Relaxed structures from a DFT study of interstitial B at the coincidence interface of Al3Sc(111) with Ti(0001)

They can include metastable forms and reference structures, such as a clean host or a free molecule. Learned potentials proposed many of the starting structures, and made any amorphous part.

A periodic cell (Al54BSc18Ti48), relaxed in r2SCAN with the first 24 atoms held:
121
Lattice="8.6688 5.0049 0 -8.6688 5.0049 0 -2.8896 1.6683 23.6332" pbc="T T T"
Ti -2.883 1.686 19.965
Ti -1.45 4.169 19.965
Ti -8.686 6.691 19.965
Ti -5.773 6.691 19.965
Ti -2.906 6.691 19.965
Ti 0.006 6.691 19.965
Ti 2.873 6.691 19.965
Ti -4.34 9.174 19.965
Ti 1.44 9.174 19.965
Ti -4.34 4.182 20.167
Ti 1.44 4.182 20.167
Ti -1.45 9.187 20.167
Al -2.848 3.321 22.355
Al -0.052 3.321 22.355
Al -10.119 5.904 22.355
Al -4.34 5.904 22.355
Al 1.44 5.904 22.355
Al -5.738 8.326 22.355
Al -2.941 8.326 22.355
Al 0.041 8.326 22.355
Al 2.838 8.326 22.355
Sc -7.229 5.851 22.47
Sc -1.45 5.851 22.47
Sc 4.329 5.851 22.47
Sc -1.445 2.51 1.14
Al 1.445 2.489 1.114
Al -8.652 5.023 1.115
Al -5.798 5.024 1.115
Al -2.873 5.024 1.114
Al -0.018 5.024 1.114
Al 2.906 5.023 1.115
Al 5.761 5.024 1.115
Sc -4.335 7.516 1.143
Al -1.445 7.494 1.113
Sc 1.444 7.515 1.143
Al 4.334 7.493 1.113
Al -1.442 0.846 3.5
Al -5.778 3.34 3.501
Al -2.881 3.34 3.499
Al 0 3.341 3.5
Al 2.896 3.341 3.502
Sc -7.219 5.844 3.476
Al -4.33 5.849 3.501
Sc -1.441 5.847 3.476
Al 1.448 5.849 3.503
Sc 4.337 5.845 3.476
Al -2.889 8.347 3.504
Al 0.007 8.347 3.503
Al -2.88 1.675 5.847
Al 0.004 1.676 5.845
Al -1.437 4.174 5.847
Al -7.214 4.167 5.851
Sc -4.318 4.172 5.869
Sc 1.45 4.176 5.874
Al 4.342 4.174 5.856
Al -5.763 6.68 5.851
Al -2.882 6.679 5.856
Al 0.009 6.68 5.856
Al 2.896 6.679 5.856
Sc -1.438 9.184 5.874
Al -4.323 2.521 8.238
Sc -1.434 2.507 8.206
Al 1.459 2.531 8.218
Al -5.723 4.982 8.206
Al -2.888 5.003 8.237
Al 0.016 5.002 8.223
Al 2.885 5.002 8.24
Al 5.798 5.007 8.223
Sc -4.32 7.518 8.229
Al -1.436 7.531 8.241
Sc 1.453 7.506 8.229
Al -0.006 10 8.217
Sc -7.146 5.806 10.424
Sc -1.436 5.838 10.529
Sc 4.35 5.849 10.528
Al -5.709 3.362 10.643
Al 2.877 3.372 10.64
Al -4.312 5.781 10.643
Al -0.027 8.35 10.639
Al -2.935 3.374 10.663
Al 0.044 3.383 10.655
Al 1.457 5.765 10.661
Al 7.215 5.793 10.655
Al -2.811 8.383 10.662
B -8.644 6.668 11.894
Ti -4.319 7.523 12.826
Ti 1.447 7.499 12.826
Ti -4.369 2.526 13.047
Ti -1.589 2.595 12.979
Ti -5.754 4.999 13.045
Ti -2.918 5.039 13.047
Ti 2.865 5.005 13.035
Ti -1.448 7.544 13.034
Ti -0.016 5.058 13.085
Ti -7.144 7.6 13.074
Ti -0.026 9.909 13.075
Ti -2.934 10.011 13.084
Ti -1.456 4.202 15.319
Ti -8.683 6.693 15.313
Ti -5.745 6.689 15.277
Ti -2.918 6.712 15.274
Ti 0.013 6.739 15.271
Ti 2.851 6.696 15.274
Ti 5.754 6.682 15.319
Ti -4.375 9.145 15.271
Ti 1.459 9.151 15.277
Ti -4.329 4.179 15.373
Ti 1.421 4.201 15.397
Ti -1.473 9.198 15.397
Ti -1.444 2.509 17.642
Ti -4.343 7.518 17.64
Ti 1.437 7.519 17.641
Ti -5.762 5.003 17.747
Ti 2.861 5.004 17.749
Ti -7.239 7.545 17.737
Ti -0.032 10.017 17.737
Ti -4.347 2.55 17.753
Ti -2.928 5.004 17.751
Ti 0.019 5.009 17.758
Ti -1.454 7.546 17.751
Ti -2.878 10.002 17.757

A periodic cell (Al54BSc18Ti48), relaxed in r2SCAN with the first 24 atoms held:
121
Lattice="8.6688 5.0049 0 -8.6688 5.0049 0 -2.8896 1.6683 23.6332" pbc="T T T"
Ti -2.883 1.686 19.965
Ti -1.45 4.169 19.965
Ti -8.686 6.691 19.965
Ti -5.773 6.691 19.965
Ti -2.906 6.691 19.965
Ti 0.006 6.691 19.965
Ti 2.873 6.691 19.965
Ti -4.34 9.174 19.965
Ti 1.44 9.174 19.965
Ti -4.34 4.182 20.167
Ti 1.44 4.182 20.167
Ti -1.45 9.187 20.167
Al -2.848 3.321 22.355
Al -0.052 3.321 22.355
Al -10.119 5.904 22.355
Al -4.34 5.904 22.355
Al 1.44 5.904 22.355
Al -5.738 8.326 22.355
Al -2.941 8.326 22.355
Al 0.041 8.326 22.355
Al 2.838 8.326 22.355
Sc -7.229 5.851 22.47
Sc -1.45 5.851 22.47
Sc 4.329 5.851 22.47
Sc -1.449 2.513 1.142
Al 1.44 2.491 1.113
Al -8.656 5.026 1.114
Al -5.801 5.027 1.114
Al -2.878 5.026 1.115
Al -0.022 5.027 1.113
Al 2.902 5.026 1.114
Al 5.757 5.027 1.114
Sc -4.339 7.518 1.143
Al -1.449 7.497 1.113
Sc 1.44 7.518 1.143
Al 4.33 7.497 1.113
Al -1.449 0.849 3.501
Al -5.785 3.347 3.501
Al -2.891 3.348 3.501
Al -0.007 3.347 3.5
Al 2.888 3.347 3.5
Sc -7.228 5.849 3.475
Al -4.339 5.854 3.502
Sc -1.45 5.852 3.475
Al 1.441 5.854 3.5
Sc 4.332 5.852 3.475
Al -2.896 8.353 3.501
Al -0.002 8.352 3.501
Al -0.004 1.68 5.85
Al -1.45 4.182 5.85
Al -0.003 6.688 5.849
Al 2.887 6.688 5.85
Al -2.888 1.683 5.852
Al -7.227 4.178 5.852
Sc -4.337 4.183 5.873
Sc 1.442 4.183 5.862
Al 4.333 4.182 5.85
Al -5.78 6.684 5.85
Al -2.897 6.688 5.853
Sc -1.447 9.188 5.873
Al -4.331 2.541 8.238
Sc -1.44 2.519 8.213
Al 1.443 2.515 8.205
Al -5.763 5.001 8.236
Al -2.914 5.009 8.237
Al -0.004 5.018 8.203
Al 2.889 5.018 8.203
Al 5.8 5.008 8.238
Sc -4.344 7.524 8.215
Al -1.452 7.546 8.238
Sc 1.443 7.513 8.212
Al -0.02 10.006 8.236
Sc -7.225 5.836 10.517
Sc -1.455 5.854 10.519
Sc 4.343 5.855 10.518
Al -0.084 3.295 10.582
Al 2.967 3.298 10.582
Al 1.444 5.95 10.57
Al -5.733 3.383 10.66
Al -2.946 3.37 10.66
Al -4.329 5.79 10.658
Al 7.215 5.789 10.659
Al -2.837 8.374 10.66
Al -0.05 8.388 10.66
B 1.44 4.193 11.685
Ti -1.504 2.479 12.911
Ti -4.282 7.484 12.911
Ti 1.441 7.577 12.91
Ti -4.347 2.525 13.039
Ti -8.686 5.018 13.038
Ti -5.767 5.017 13.038
Ti -2.898 4.999 13.037
Ti -1.437 7.531 13.038
Ti -2.886 10.004 13.039
Ti -0.026 5.025 13.102
Ti 2.91 5.025 13.1
Ti -7.228 7.497 13.092
Ti -2.899 1.676 15.278
Ti -1.463 4.144 15.294
Ti -7.227 4.184 15.276
Ti -8.708 6.693 15.29
Ti -5.748 6.693 15.292
Ti -2.888 6.681 15.276
Ti 0.02 6.714 15.295
Ti 2.861 6.715 15.292
Ti -4.323 9.149 15.294
Ti -4.338 4.184 15.367
Ti 1.442 4.181 15.428
Ti -1.447 9.189 15.367
Ti -1.45 2.51 17.647
Ti -4.338 7.515 17.647
Ti 1.441 7.518 17.647
Ti -4.339 2.544 17.747
Ti -5.757 4.999 17.747
Ti -2.92 4.999 17.746
Ti -1.45 7.549 17.746
Ti -2.867 10.004 17.748
Ti -0.03 10.004 17.746
Ti 0.017 5.002 17.753
Ti 2.865 5.002 17.752
Ti -7.229 7.543 17.752

A periodic cell (Al54BSc18Ti48), relaxed in r2SCAN with the first 24 atoms held:
121
Lattice="8.6688 5.0049 0 -8.6688 5.0049 0 -2.8896 1.6683 23.6332" pbc="T T T"
Ti -2.883 1.686 19.965
Ti -1.45 4.169 19.965
Ti -8.686 6.691 19.965
Ti -5.773 6.691 19.965
Ti -2.906 6.691 19.965
Ti 0.006 6.691 19.965
Ti 2.873 6.691 19.965
Ti -4.34 9.174 19.965
Ti 1.44 9.174 19.965
Ti -4.34 4.182 20.167
Ti 1.44 4.182 20.167
Ti -1.45 9.187 20.167
Al -2.848 3.321 22.355
Al -0.052 3.321 22.355
Al -10.119 5.904 22.355
Al -4.34 5.904 22.355
Al 1.44 5.904 22.355
Al -5.738 8.326 22.355
Al -2.941 8.326 22.355
Al 0.041 8.326 22.355
Al 2.838 8.326 22.355
Sc -7.229 5.851 22.47
Sc -1.45 5.851 22.47
Sc 4.329 5.851 22.47
Sc -1.447 2.497 1.143
Al 1.44 2.478 1.111
Al -8.654 5.007 1.105
Al -5.804 5.008 1.105
Al -2.867 5.01 1.11
Al -0.022 5.014 1.119
Al 2.901 5.013 1.119
Al 5.747 5.011 1.11
Sc -4.342 7.502 1.143
Al -1.448 7.487 1.122
Sc 1.44 7.498 1.15
Al 4.328 7.487 1.122
Sc -7.228 5.806 3.443
Al -2.871 3.307 3.518
Al 0.008 3.33 3.504
Al 2.873 3.33 3.504
Al -4.323 5.795 3.463
Sc -1.451 5.824 3.491
Al 1.44 5.81 3.539
Sc 4.331 5.824 3.491
Al 7.204 5.795 3.464
Al -2.916 8.313 3.518
Al 0.004 8.31 3.515
Al 2.877 8.31 3.515
Al -0.127 1.647 5.704
Al -5.661 6.652 5.704
Sc -4.313 4.13 5.874
Al -7.228 4.179 5.875
Al -1.435 4.173 5.891
Al 4.317 4.173 5.892
Al -2.895 6.653 5.881
Al 0.014 6.65 5.88
Al 2.867 6.65 5.88
Al 5.778 6.652 5.88
Sc -1.473 9.136 5.874
Sc 1.44 4.098 6.008
Al -7.228 6.789 7.72
Sc 1.441 7.535 8.235
Al -4.278 2.513 8.262
Sc -1.299 2.51 8.253
Al -5.624 4.862 8.316
Al -2.87 5.002 8.269
Al 5.753 5.001 8.271
Sc -4.489 7.515 8.253
Al -1.51 7.518 8.262
Al -0.164 9.866 8.318
Al 0.052 5.067 8.363
Al 2.83 5.069 8.362
B 1.442 3.369 9.005
Sc -7.228 6.031 10.391
Sc -1.477 5.939 10.586
Sc 4.357 5.941 10.588
Al -1.433 0.833 10.681
Al -5.771 3.449 10.697
Al -2.939 3.446 10.655
Al 0.054 3.529 10.736
Al 2.828 3.529 10.736
Al -4.355 5.839 10.68
Al 1.439 5.932 10.698
Al -2.85 8.45 10.655
Al -0.018 8.453 10.695
Ti -1.457 2.573 12.844
Ti -4.332 7.578 12.845
Ti 1.44 7.591 12.927
Ti -8.67 5.085 13.043
Ti -5.786 5.085 13.043
Ti -4.347 2.6 13.059
Ti -2.908 5.072 13.063
Ti 0.007 5.086 13.074
Ti 2.873 5.087 13.073
Ti -7.229 7.589 13.095
Ti -1.441 7.605 13.057
Ti -2.881 10.076 13.065
Ti -2.877 1.746 15.274
Ti -7.228 4.222 15.283
Ti -1.449 4.189 15.275
Ti -8.712 6.74 15.275
Ti -5.746 6.74 15.277
Ti 0.009 6.744 15.3
Ti 2.871 6.745 15.299
Ti -2.912 6.752 15.272
Ti -4.339 9.194 15.275
Ti -4.352 4.231 15.382
Ti 1.441 4.236 15.388
Ti -1.435 9.236 15.381
Ti -1.452 2.53 17.64
Ti -4.338 7.535 17.64
Ti 1.439 7.539 17.646
Ti -2.918 5.022 17.744
Ti -2.871 10.026 17.745
Ti -0.03 10.024 17.75
Ti -4.338 2.565 17.752
Ti -5.76 5.019 17.751
Ti 0.02 5.018 17.753
Ti 2.86 5.018 17.752
Ti -7.23 7.567 17.753
Ti -1.453 7.57 17.751

A periodic cell (Al54BSc18Ti48), relaxed in r2SCAN with the first 24 atoms held:
121
Lattice="8.6688 5.0049 0 -8.6688 5.0049 0 -2.8896 1.6683 23.6332" pbc="T T T"
Ti -2.883 1.686 19.965
Ti -1.45 4.169 19.965
Ti -8.686 6.691 19.965
Ti -5.773 6.691 19.965
Ti -2.906 6.691 19.965
Ti 0.006 6.691 19.965
Ti 2.873 6.691 19.965
Ti -4.34 9.174 19.965
Ti 1.44 9.174 19.965
Ti -4.34 4.182 20.167
Ti 1.44 4.182 20.167
Ti -1.45 9.187 20.167
Al -2.848 3.321 22.355
Al -0.052 3.321 22.355
Al -10.119 5.904 22.355
Al -4.34 5.904 22.355
Al 1.44 5.904 22.355
Al -5.738 8.326 22.355
Al -2.941 8.326 22.355
Al 0.041 8.326 22.355
Al 2.838 8.326 22.355
Sc -7.229 5.851 22.47
Sc -1.45 5.851 22.47
Sc 4.329 5.851 22.47
Sc -1.444 2.517 1.136
Al 1.446 2.495 1.113
Al -8.65 5.029 1.112
Al -5.794 5.029 1.113
Al -2.872 5.031 1.112
Al -0.016 5.03 1.114
Al 2.906 5.029 1.113
Al 5.762 5.03 1.112
Sc -4.334 7.524 1.142
Al -1.444 7.502 1.113
Sc 1.447 7.521 1.142
Al 4.335 7.5 1.111
Al -1.438 0.852 3.49
Al -5.773 3.348 3.507
Al -2.883 3.355 3.49
Al 0.003 3.353 3.491
Al 2.893 3.351 3.503
Sc -7.211 5.849 3.471
Al -4.328 5.864 3.501
Sc -1.441 5.867 3.471
Al 1.447 5.856 3.503
Sc 4.335 5.854 3.47
Al -2.889 8.362 3.506
Al 0.012 8.356 3.5
Al -2.868 1.694 5.81
Al 0.031 1.67 5.809
Al -1.44 4.218 5.809
Al -7.199 4.174 5.858
Sc -4.315 4.196 5.877
Sc 1.435 4.179 5.883
Al 4.335 4.208 5.871
Al -5.76 6.696 5.859
Al -2.887 6.713 5.859
Al 0.017 6.699 5.86
Al 2.911 6.676 5.871
Sc -1.426 9.2 5.877
Sc -1.332 2.582 8.12
Al -4.361 2.549 8.233
Al -8.639 5.006 8.225
Al 5.793 4.979 8.233
Al -2.885 5.051 8.225
Sc -4.333 7.53 8.24
Sc 1.453 7.519 8.241
Al 1.483 2.53 8.253
Al -5.737 5.002 8.27
Al 0.03 5.046 8.253
Al 2.842 4.991 8.255
Al -1.438 7.567 8.27
B -2.88 1.687 9.394
Sc -7.243 5.846 10.534
Sc -1.459 5.839 10.535
Al -4.351 5.766 10.643
Sc 4.207 5.778 10.63
Al -0.082 8.382 10.643
Al -2.932 3.345 10.704
Al 2.797 3.33 10.672
Al -5.771 3.383 10.684
Al 0.042 3.373 10.698
Al 1.383 5.78 10.671
Al 7.198 5.817 10.703
Al -2.857 8.344 10.683
Ti -4.356 7.493 12.842
Ti 1.412 7.512 12.842
Ti -1.442 2.515 12.98
Ti -2.922 4.981 13.045
Ti -0.046 10.011 13.045
Ti -4.36 2.517 13.101
Ti -5.788 5.007 13.063
Ti -0.011 5.015 13.069
Ti 2.834 4.984 13.087
Ti -7.231 7.512 13.068
Ti -1.456 7.516 13.061
Ti -2.901 9.998 13.101
Ti -2.895 1.679 15.313
Ti -1.469 4.17 15.3
Ti -8.692 6.672 15.299
Ti -5.769 6.699 15.284
Ti -2.935 6.689 15.262
Ti 0.015 6.691 15.285
Ti 2.838 6.694 15.283
Ti -4.354 9.14 15.284
Ti 1.424 9.148 15.263
Ti -4.343 4.178 15.387
Ti 1.409 4.164 15.391
Ti -1.455 9.187 15.386
Ti -4.343 7.511 17.641
Ti 1.434 7.516 17.641
Ti -1.453 2.509 17.653
Ti -5.768 4.996 17.749
Ti -2.928 4.999 17.749
Ti 2.855 4.996 17.748
Ti -1.458 7.541 17.748
Ti -0.035 9.997 17.749
Ti -4.346 2.541 17.758
Ti 0.017 4.998 17.755
Ti -7.233 7.545 17.755
Ti -2.873 9.999 17.758

A periodic cell (Al54BSc18Ti48), relaxed in r2SCAN with the first 24 atoms held:
121
Lattice="8.6688 5.0049 0 -8.6688 5.0049 0 -2.8896 1.6683 23.6332" pbc="T T T"
Ti -2.883 1.686 19.965
Ti -1.45 4.169 19.965
Ti -8.686 6.691 19.965
Ti -5.773 6.691 19.965
Ti -2.906 6.691 19.965
Ti 0.006 6.691 19.965
Ti 2.873 6.691 19.965
Ti -4.34 9.174 19.965
Ti 1.44 9.174 19.965
Ti -4.34 4.182 20.167
Ti 1.44 4.182 20.167
Ti -1.45 9.187 20.167
Al -2.848 3.321 22.355
Al -0.052 3.321 22.355
Al -10.119 5.904 22.355
Al -4.34 5.904 22.355
Al 1.44 5.904 22.355
Al -5.738 8.326 22.355
Al -2.941 8.326 22.355
Al 0.041 8.326 22.355
Al 2.838 8.326 22.355
Sc -7.229 5.851 22.47
Sc -1.45 5.851 22.47
Sc 4.329 5.851 22.47
Sc -1.442 2.495 1.148
Al 1.44 2.481 1.111
Al -8.657 5.007 1.101
Al -5.801 5.007 1.099
Al -2.875 5.008 1.114
Al -0.021 5.008 1.121
Al 2.9 5.008 1.121
Al 5.755 5.008 1.114
Sc -4.348 7.5 1.148
Al -1.451 7.478 1.109
Sc 1.44 7.496 1.14
Al 4.331 7.477 1.109
Sc -7.228 5.801 3.438
Al -2.875 3.316 3.5
Al 0.013 3.32 3.531
Al 2.868 3.32 3.531
Al -4.342 5.82 3.489
Sc -1.465 5.825 3.478
Al 1.44 5.805 3.526
Sc 4.345 5.824 3.477
Al 7.222 5.82 3.489
Al -2.911 8.322 3.499
Al -0.007 8.311 3.484
Al 2.889 8.311 3.485
Al 0.039 1.585 5.84
Sc -4.314 4.145 5.844
Al -5.828 6.59 5.84
Al 0.001 6.673 5.83
Al 2.882 6.674 5.83
Sc -1.471 9.149 5.844
Al 1.442 9.127 5.817
Al -2.864 1.662 5.878
Al -1.441 4.163 5.85
Al 4.323 4.164 5.851
Al -2.923 6.668 5.879
Sc 1.44 4.111 6.029
B -7.23 6.677 7.638
Al -5.807 4.975 8.134
Al 0.019 9.979 8.135
Sc -1.286 2.559 8.23
Al -0.177 5.223 8.168
Al 3.059 5.225 8.166
Sc 1.441 7.532 8.216
Sc -4.5 7.564 8.23
Al -4.273 2.604 8.256
Al -2.948 5.061 8.265
Al 5.83 5.061 8.264
Al -1.515 7.608 8.255
Al 1.44 3.365 8.777
Sc -7.228 6.023 10.348
Al -5.767 3.479 10.642
Sc -1.46 5.96 10.565
Sc 4.34 5.96 10.566
Al -0.022 8.482 10.642
Al -1.433 0.875 10.66
Al -2.937 3.46 10.67
Al 1.439 5.842 10.675
Al -4.356 5.88 10.66
Al -2.852 8.465 10.67
Al -0.04 3.474 10.848
Al 2.92 3.474 10.848
Ti -1.503 2.559 12.928
Ti -4.288 7.565 12.928
Ti 1.439 7.583 12.86
Ti -8.67 5.092 13.013
Ti -5.788 5.091 13.011
Ti -4.366 2.605 13.059
Ti -2.905 5.082 13.062
Ti 0.009 5.09 13.094
Ti 2.87 5.09 13.093
Ti -7.23 7.588 13.123
Ti -1.423 7.61 13.057
Ti -2.885 10.087 13.062
Ti -7.228 4.213 15.25
Ti -2.902 1.737 15.296
Ti -1.453 4.194 15.294
Ti -8.711 6.729 15.289
Ti -5.747 6.728 15.289
Ti -2.887 6.743 15.293
Ti 0.023 6.755 15.295
Ti 2.856 6.756 15.294
Ti -4.335 9.198 15.294
Ti -4.347 4.239 15.368
Ti 1.44 4.226 15.405
Ti -1.441 9.243 15.367
Ti -1.451 2.529 17.65
Ti 1.439 7.542 17.644
Ti -5.763 5.016 17.744
Ti -2.923 5.02 17.747
Ti -4.34 7.535 17.651
Ti -2.867 10.024 17.748
Ti -0.026 10.022 17.744
Ti -4.34 2.567 17.753
Ti 0.018 5.022 17.754
Ti 2.861 5.023 17.753
Ti -7.23 7.57 17.76
Ti -1.451 7.571 17.752

A slab (Al54BSc18Ti48, net moment 8.1 μB), relaxed in r2SCAN with the first 24 atoms held:
121
Lattice="8.6688 5.0049 0 -8.6688 5.0049 0 0 0 34.34" pbc="T T F"
Ti -2.883 1.686 13.433
Ti -0.016 1.686 13.433
Ti 2.897 1.686 13.433
Ti -1.449 4.169 13.433
Ti 4.33 4.169 13.433
Ti -2.906 6.691 13.433
Ti 0.007 6.691 13.433
Ti 2.873 6.691 13.433
Ti 1.44 9.174 13.433
Ti -4.339 4.182 13.634
Ti 1.44 4.182 13.634
Ti 7.22 4.182 13.634
Al -1.449 0.899 15.823
Al -2.848 3.321 15.823
Al -0.051 3.321 15.823
Al 2.932 3.321 15.823
Al 5.728 3.321 15.823
Al -4.339 5.904 15.823
Al 1.44 5.904 15.823
Al 0.042 8.326 15.823
Al 2.839 8.326 15.823
Sc 1.44 0.845 15.938
Sc -1.449 5.85 15.938
Sc 4.33 5.85 15.938
B -0.131 2.13 5.994
Ti -2.109 2.658 6.232
Ti -0.034 9.975 6.25
Ti -4.152 7.577 6.431
Ti -0.064 4.444 6.487
Ti -5.765 4.993 6.478
Ti -1.427 7.478 6.519
Ti 1.866 2.481 6.581
Ti 2.84 5.09 6.605
Ti 1.394 7.453 6.605
Ti 4.108 7.461 6.566
Ti -2.962 5.142 6.734
Ti 5.827 5.063 6.663
Ti -0.141 1.75 8.374
Ti 4.255 4.138 8.738
Ti -7.279 4.31 8.664
Ti -0.06 6.558 8.673
Ti -4.427 4.1 8.809
Ti -1.462 4.168 8.836
Ti 1.418 4.195 8.834
Ti -5.615 6.601 8.783
Ti 5.702 6.705 8.801
Ti -2.87 6.797 8.834
Ti -1.361 9.177 8.775
Ti 2.856 6.676 8.877
Ti -1.414 2.488 11.062
Ti 1.399 7.547 11.11
Ti -0.029 0.039 11.172
Ti -4.311 2.538 11.245
Ti 1.416 2.53 11.171
Ti 4.323 2.525 11.163
Ti -5.741 4.954 11.236
Ti -2.944 4.99 11.223
Ti 0.032 5.024 11.215
Ti 2.857 4.982 11.244
Ti 5.794 4.968 11.216
Ti -1.417 7.554 11.223
Al -2.878 1.691 18.222
Al -0.021 1.69 18.224
Al 2.902 1.691 18.221
Sc -4.339 4.183 18.249
Al -1.45 4.161 18.221
Sc 1.44 4.182 18.25
Al 4.329 4.161 18.221
Sc 7.219 4.183 18.25
Al -2.911 6.696 18.223
Al 0.012 6.696 18.222
Al 2.868 6.695 18.223
Al 1.439 9.166 18.22
Al -0.01 0.013 20.619
Al -4.341 2.522 20.618
Sc -1.451 2.518 20.588
Al 1.438 2.522 20.618
Sc 4.328 2.517 20.588
Al -5.783 5.018 20.619
Al -2.899 5.018 20.619
Al -0.004 5.019 20.619
Al 2.88 5.018 20.619
Al 5.775 5.018 20.619
Al -1.451 7.527 20.618
Sc 1.439 7.522 20.588
Al -1.453 0.852 22.98
Sc 1.437 0.853 22.981
Al -5.787 3.355 22.978
Al -2.897 3.355 22.979
Al -0.008 3.355 22.978
Al 2.883 3.355 22.979
Al 5.772 3.355 22.978
Al -4.342 5.856 22.98
Sc -1.453 5.858 22.981
Al 1.437 5.857 22.98
Sc 4.326 5.858 22.981
Al -0.007 8.36 22.979
Sc -4.345 4.192 25.322
Sc 1.434 4.192 25.322
Sc 7.213 4.192 25.322
Al 0.014 1.675 25.378
Al 2.855 1.674 25.379
Al -7.234 4.223 25.375
Al -1.455 4.223 25.375
Al 4.324 4.223 25.375
Al -2.876 6.68 25.378
Al -0.035 6.679 25.379
Al 2.904 6.68 25.378
Al 5.744 6.679 25.378
Sc -1.457 2.53 27.661
Sc 4.322 2.53 27.662
Sc 1.433 7.535 27.662
Al 0.015 0.042 27.834
Al 1.433 2.498 27.835
Al -5.819 5.047 27.829
Al -2.874 5.047 27.834
Al -0.04 5.047 27.829
Al 2.905 5.047 27.834
Al 5.74 5.047 27.829
Al -1.457 7.503 27.835
Al 4.323 7.503 27.835

A slab (Al54BSc18Ti48, net moment 4.3 μB), relaxed in r2SCAN with the first 24 atoms held:
121
Lattice="8.6688 5.0049 0 -8.6688 5.0049 0 0 0 34.34" pbc="T T F"
Ti -2.883 1.686 13.433
Ti -0.016 1.686 13.433
Ti 2.897 1.686 13.433
Ti -1.449 4.169 13.433
Ti 4.33 4.169 13.433
Ti -2.906 6.691 13.433
Ti 0.007 6.691 13.433
Ti 2.873 6.691 13.433
Ti 1.44 9.174 13.433
Ti -4.339 4.182 13.634
Ti 1.44 4.182 13.634
Ti 7.22 4.182 13.634
Al -1.449 0.899 15.823
Al -2.848 3.321 15.823
Al -0.051 3.321 15.823
Al 2.932 3.321 15.823
Al 5.728 3.321 15.823
Al -4.339 5.904 15.823
Al 1.44 5.904 15.823
Al 0.042 8.326 15.823
Al 2.839 8.326 15.823
Sc 1.44 0.845 15.938
Sc -1.449 5.85 15.938
Sc 4.33 5.85 15.938
Ti -2.834 5.474 6.048
Ti 3.959 7.247 6.051
B -0.677 2.076 6.2
Ti 1.519 2.398 6.291
Ti -8.535 5.014 6.287
Ti 4.412 2.591 6.438
Ti 1.409 7.407 6.435
Ti -0.226 4.553 6.646
Ti -5.546 4.883 6.626
Ti 2.743 4.94 6.554
Ti 6.058 5.438 6.642
Ti -1.461 7.696 6.551
Ti -2.535 3.139 6.896
Ti -0.211 1.8 8.45
Ti 2.848 1.701 8.675
Ti -7.267 4.206 8.67
Ti 4.396 4.154 8.654
Ti -2.921 6.58 8.671
Ti 0.043 6.643 8.651
Ti 2.957 6.759 8.674
Ti 1.431 4.171 8.82
Ti 7.224 4.2 8.822
Ti -4.326 4.173 8.927
Ti -1.45 4.258 9.072
Ti 5.704 6.641 9.065
Ti -1.402 2.48 11.137
Ti 4.307 2.513 11.078
Ti 1.426 7.54 11.076
Ti 1.411 2.546 11.168
Ti -5.77 5.005 11.237
Ti 2.904 5.004 11.172
Ti 8.624 5.023 11.166
Ti -1.433 7.505 11.171
Ti -4.368 2.586 11.253
Ti 5.794 4.917 11.259
Ti -2.976 5.006 11.252
Ti 0.093 5.049 11.257
Al -2.877 1.691 18.222
Al -0.021 1.69 18.224
Al 2.902 1.691 18.222
Al -1.449 4.161 18.22
Sc 1.44 4.182 18.25
Al 4.329 4.161 18.221
Al -2.911 6.696 18.223
Al 0.012 6.696 18.223
Al 2.868 6.695 18.223
Al 1.44 9.166 18.221
Sc -4.339 4.183 18.25
Sc 7.22 4.183 18.25
Al -0.01 0.013 20.619
Al -4.341 2.522 20.618
Sc -1.451 2.518 20.588
Al 1.439 2.522 20.618
Sc 4.328 2.517 20.588
Al -5.783 5.018 20.618
Al -2.899 5.018 20.619
Al -0.004 5.018 20.618
Al 2.88 5.018 20.619
Al 5.776 5.018 20.618
Al -1.451 7.527 20.618
Sc 1.439 7.522 20.588
Al -1.453 0.851 22.979
Sc 1.437 0.853 22.981
Al -5.787 3.355 22.978
Al -2.897 3.354 22.979
Al -0.007 3.354 22.978
Al 2.883 3.354 22.979
Al 5.772 3.355 22.978
Al -4.342 5.856 22.98
Sc -1.453 5.858 22.981
Al 1.437 5.856 22.98
Sc 4.326 5.858 22.981
Al -0.007 8.359 22.979
Sc -4.345 4.192 25.322
Sc 1.434 4.192 25.322
Sc 7.213 4.192 25.322
Al 0.014 1.675 25.378
Al 2.855 1.674 25.378
Al -7.234 4.223 25.375
Al -1.455 4.223 25.375
Al 4.324 4.223 25.375
Al -2.876 6.68 25.378
Al -0.035 6.679 25.378
Al 2.904 6.68 25.378
Al 5.744 6.679 25.378
Sc -1.457 2.529 27.662
Sc 4.322 2.529 27.661
Sc 1.433 7.534 27.661
Al 0.015 0.042 27.834
Al 1.433 2.498 27.835
Al -5.819 5.047 27.829
Al -2.874 5.047 27.834
Al -0.04 5.047 27.829
Al 2.905 5.047 27.834
Al 5.74 5.047 27.829
Al -1.457 7.503 27.835
Al 4.323 7.503 27.835
